Relaxed surfaces of SrCa3S2Se2 (I4/mmm)

Miller indices refer to the conventional cell with roughly a = 5.9 Å, c = 11.8 Å. A slab's termination, or an adsorbate's site, needn't be the most stable one. Unless it was free, the lattice is the bulk crystal's, which may come from another functional.

A (001) slab (9 Ca, 6 S, 6 Se and 3 Sr atoms), relaxed in r2SCAN+rVV10 with the first 8 atoms held:
24
Lattice="5.8806 0 0 0 5.8806 0 0 0 30.2136" pbc="T T F"
Ca 0 0 13.595
S 2.94 0 13.595
S 0 2.94 13.595
Sr 2.94 2.94 13.595
Se 0 0 16.468
Ca 2.94 0 16.543
Ca 0 2.94 16.543
Se 2.94 2.94 16.618
Sr 0 0 7.67
S 2.94 0 7.736
S 0 2.94 7.736
Ca 2.94 2.94 7.78
Ca 2.94 0 10.645
Ca 0 2.94 10.645
Se 2.94 2.94 10.593
Se 0 0 10.701
Sr 0 0 19.51
S 2.94 0 19.462
S 0 2.94 19.462
Ca 2.94 2.94 19.513
Ca 2.94 0 22.291
Ca 0 2.94 22.291
Se 2.94 2.94 22.434
Se 0 0 22.586

A (100) slab (12 Ca, 8 S, 8 Se and 4 Sr atoms), relaxed in r2SCAN+rVV10:
32
Lattice="5.8806 0 0 0 11.7909 0 0 0 24.2209" pbc="T T F"
Se 0 3.032 7.618
Se 0 8.759 7.618
Sr 0 0 7.681
S 2.94 0 7.74
S 2.94 5.895 7.716
Ca 2.94 2.991 7.778
Ca 2.94 8.8 7.778
Ca 0 5.895 7.886
S 0 0 10.596
Ca 2.94 0 10.598
Ca 0 2.933 10.6
Ca 0 8.858 10.6
Se 2.94 2.879 10.668
S 0 5.895 10.688
Sr 2.94 5.895 10.673
Se 2.94 8.912 10.668
Sr 0 0 13.548
S 2.94 0 13.533
Se 0 3.017 13.553
Ca 2.94 2.963 13.621
Ca 0 5.895 13.623
S 2.94 5.895 13.625
Se 0 8.774 13.553
Ca 2.94 8.828 13.621
Ca 2.94 0 16.335
Ca 0 2.904 16.443
Ca 0 8.887 16.443
S 0 0 16.505
S 0 5.895 16.481
Sr 2.94 5.895 16.54
Se 2.94 2.863 16.603
Se 2.94 8.928 16.603

A (301) slab (36 Ca, 24 S, 24 Se and 12 Sr atoms), relaxed in r2SCAN+rVV10:
96
Lattice="5.8806 0 0 0 35.8582 0 0 0 27.002" pbc="T T F"
Sr 0 0.225 7.634
S 2.94 0.336 7.669
Se 2.94 21.011 8.049
Se 0 3.126 8.117
Ca 2.94 3.063 8.246
Ca 0 21.244 8.232
S 2.94 5.91 8.681
S 0 23.889 8.701
Ca 0 5.869 8.85
Ca 2.94 23.758 8.863
Se 0 8.704 9.061
Se 2.94 26.617 9.058
Ca 2.94 8.718 9.23
Ca 0 26.673 9.249
Sr 0 11.645 9.637
Sr 2.94 29.554 9.643
S 2.94 11.638 9.699
S 0 29.551 9.706
Se 0 14.608 10.094
Se 2.94 32.507 10.08
Ca 2.94 14.53 10.243
Ca 0 32.363 10.266
S 0 35.311 10.42
Ca 2.94 35.377 10.377
S 2.94 17.34 10.679
Ca 0 17.328 10.867
Ca 2.94 20.183 10.862
Ca 0 2.463 11.011
Se 0 20.225 10.958
Se 2.94 2.361 11.075
S 0 5.349 11.6
Sr 2.94 5.343 11.584
Sr 0 23.237 11.605
S 2.94 23.266 11.6
Ca 0 8.278 12.019
Ca 2.94 26.184 12.017
Se 2.94 8.313 12.095
Se 0 26.231 12.096
S 0 11.155 12.511
Ca 2.94 11.152 12.519
S 2.94 29.095 12.515
Ca 0 29.08 12.555
Ca 0 14.031 13.029
Ca 2.94 31.997 13.003
Se 2.94 13.974 13.088
Se 0 31.91 13.106
Sr 0 34.917 13.394
S 2.94 34.911 13.379
S 0 16.948 13.623
Sr 2.94 16.942 13.608
Se 0 2.027 13.914
Se 2.94 19.949 13.896
Ca 2.94 1.969 13.973
Ca 0 19.862 13.999
Ca 2.94 22.779 14.447
Ca 0 4.848 14.483
S 2.94 4.846 14.491
S 0 22.763 14.487
Se 0 7.687 14.907
Se 2.94 25.628 14.906
Ca 2.94 7.722 14.982
Ca 0 25.675 14.985
Sr 0 10.657 15.418
S 2.94 10.652 15.402
S 0 28.592 15.402
Sr 2.94 28.622 15.397
Se 0 13.639 15.927
Ca 2.94 13.538 15.991
Se 2.94 31.633 16.044
Ca 0 31.676 16.14
Ca 2.94 34.531 16.135
S 0 34.519 16.323
Ca 0 16.481 16.625
S 2.94 16.547 16.582
Ca 2.94 19.495 16.736
Ca 0 1.471 16.759
Se 2.94 1.392 16.908
Se 0 19.352 16.922
S 0 4.362 17.303
S 2.94 22.308 17.296
Sr 2.94 4.355 17.365
Sr 0 22.305 17.359
Ca 0 7.282 17.772
Ca 2.94 25.186 17.753
Se 2.94 7.296 17.941
Se 0 25.242 17.944
Ca 0 28.1 18.139
Ca 2.94 10.132 18.152
S 0 10.09 18.321
S 2.94 27.97 18.301
Ca 0 12.937 18.756
Ca 2.94 30.614 18.77
Se 2.94 12.874 18.885
Se 0 30.848 18.953
S 0 15.664 19.333
Sr 2.94 15.776 19.368

A (301) slab (18 Ca, 12 S, 12 Se and 6 Sr atoms), relaxed in r2SCAN+rVV10 with the first 20 atoms held:
48
Lattice="5.8806 0 0 -2.9403 17.9291 0 0 0 26.5186" pbc="T T F"
S 0 5.333 11.084
Sr 2.94 5.333 11.084
Ca 0 8.241 11.567
Se 2.94 8.315 11.58
S 0 11.149 12.051
Ca 2.94 11.149 12.051
Se 2.94 13.983 12.522
Ca 0 14.057 12.534
S 0 16.965 13.018
Sr 2.94 16.965 13.018
Ca 2.94 1.943 13.501
Se 0 2.017 13.513
Ca 0 4.851 13.984
S 2.94 4.851 13.984
Se 0 7.685 14.456
Ca 2.94 7.759 14.468
Sr 0 10.667 14.951
S 2.94 10.667 14.951
Se 0 13.649 15.447
Ca 2.94 13.575 15.435
Se 0 3.097 7.569
Ca 2.94 3.337 7.736
S 2.94 5.984 8.185
Ca 0 5.855 8.351
Se 0 8.704 8.595
Ca 2.94 8.78 8.739
Sr 0 11.642 9.178
S 2.94 11.645 9.214
Se 0 14.611 9.573
Ca 2.94 14.545 9.693
S 2.94 17.373 10.11
Ca 0 17.352 10.284
Ca 0 2.298 10.39
Se 2.94 2.319 10.472
S 2.94 16.547 16.025
Ca 0 16.5 16.089
Ca 0 1.569 16.3
Se 2.94 1.428 16.44
S 0 4.396 16.838
Sr 2.94 4.392 16.862
Ca 0 7.311 17.311
Se 2.94 7.325 17.446
Ca 2.94 10.159 17.689
S 0 10.114 17.861
Ca 0 12.972 18.267
Se 2.94 12.911 18.364
S 0 15.707 18.809
Sr 2.94 15.808 18.823

A (101) slab (9 Ca, 6 S, 6 Se and 3 Sr atoms), relaxed in r2SCAN+rVV10 with the first 8 atoms held:
24
Lattice="5.8806 0 0 -2.9403 6.588 0 0 0 29.8717" pbc="T T F"
Ca 2.94 0.013 12.962
Se 0 0.08 12.996
Ca 0 2.651 14.278
S 2.94 2.651 14.278
Se 0 5.222 15.56
Ca 2.94 5.289 15.594
S 0 1.339 16.909
Sr 2.94 1.339 16.909
Se 0 2.763 7.637
Ca 2.94 2.929 7.854
S 2.94 5.301 9.068
Ca 0 5.136 9.192
Ca 0 1.299 10.183
Se 2.94 1.251 10.219
S 0 3.945 11.698
Sr 2.94 3.952 11.682
Ca 0 3.947 18.223
Se 2.94 4.071 18.206
Ca 0 0.023 19.632
S 2.94 0.057 19.616
Ca 2.94 2.76 20.73
Se 0 2.599 20.856
S 2.94 5.144 22.079
Sr 0 5.231 22.118

A (105) slab (30 Ca, 20 S, 20 Se and 10 Sr atoms), relaxed in r2SCAN+rVV10:
80
Lattice="5.8806 0 0 0 31.6791 0 0 0 26.3438" pbc="T T F"
Sr 0 31.433 7.668
S 2.94 31.392 7.741
Se 0 6.535 8.195
Se 2.94 22.305 8.204
Ca 2.94 6.402 8.439
Ca 0 22.189 8.448
S 2.94 13.061 8.835
S 0 28.908 8.883
Ca 2.94 28.899 8.91
Ca 0 12.876 8.966
Se 2.94 3.743 9.192
Se 0 19.523 9.235
Ca 0 3.963 9.511
Ca 2.94 19.714 9.516
Sr 2.94 10.428 9.918
Sr 0 26.256 9.924
S 0 10.409 10.036
S 2.94 26.279 9.995
Ca 2.94 1.032 10.246
Se 0 1.133 10.357
Se 2.94 17.005 10.512
Ca 0 17.066 10.691
Ca 2.94 23.534 10.845
S 2.94 7.647 10.911
Ca 0 7.667 10.884
S 0 23.486 10.889
Se 0 14.23 11.437
Ca 2.94 14.24 11.393
Ca 0 30.045 11.536
Se 2.94 30.023 11.507
S 0 4.941 12.106
Sr 2.94 4.9 12.061
Sr 0 20.76 12.085
S 2.94 20.778 12.127
Ca 2.94 27.314 12.639
Ca 0 11.482 12.67
Se 2.94 11.538 12.722
Se 0 27.361 12.735
Ca 0 2.176 13.117
S 2.94 2.15 13.059
Ca 2.94 18.053 13.227
S 0 18.078 13.284
Se 0 8.691 13.622
Se 2.94 24.547 13.609
Ca 2.94 8.746 13.674
Ca 0 24.593 13.705
S 2.94 15.287 14.238
S 0 31.129 14.217
Sr 0 15.328 14.283
Sr 2.94 31.147 14.258
Se 0 21.885 14.837
Ca 2.94 21.862 14.808
Se 2.94 5.998 14.906
Ca 0 5.988 14.951
S 0 12.581 15.433
Ca 2.94 12.561 15.46
Ca 0 28.373 15.499
S 2.94 28.421 15.455
Ca 2.94 3.162 15.653
Se 0 3.223 15.831
Se 2.94 19.096 15.987
Ca 0 19.196 16.098
S 2.94 9.819 16.308
S 0 25.628 16.348
Sr 0 9.8 16.426
Sr 2.94 25.651 16.42
Ca 0 0.514 16.828
Ca 2.94 16.265 16.833
Se 2.94 0.705 17.109
Se 0 16.485 17.152
Ca 2.94 7.352 17.378
Ca 0 23.008 17.434
S 0 7.167 17.509
S 2.94 22.999 17.461
Ca 0 13.826 17.905
Ca 2.94 29.718 17.896
Se 2.94 13.693 18.149
Se 0 29.602 18.139
S 0 20.515 18.603
Sr 2.94 20.474 18.676
